Relaxed crystal structures

Ba4Ir2O9 (P-62m), relaxed in r2SCAN:
{"group": "P-62m", "cell": {"a": 10.069, "c": 8.561}, "sites": [["Ba", "3f", 0.3228, 0, 0], ["Ba", "3g", 0.3422, 0, 0.5], ["Ba", "6i", 0.6777, 0, 0.258], ["Ir", "2e", 0, 0, 0.1459], ["Ir", "4h", "1/3", "2/3", 0.3432], ["O", "3f", 0.8264, 0, 0], ["O", "6i", 0.161, 0, 0.2705], ["O", "6k", 0.1792, 0.6771, 0.5], ["O", "12l", 0.4875, 0.6579, 0.2286]]}

ThIr2O6 (P-31m), relaxed in r2SCAN:
{"group": "P-31m", "cell": {"a": 5.216, "c": 5.003}, "sites": [["Th", "1a", 0, 0, 0], ["Ir", "2d", "1/3", "2/3", 0.5], ["O", "6k", 0.3558, 0, 0.2813]]}
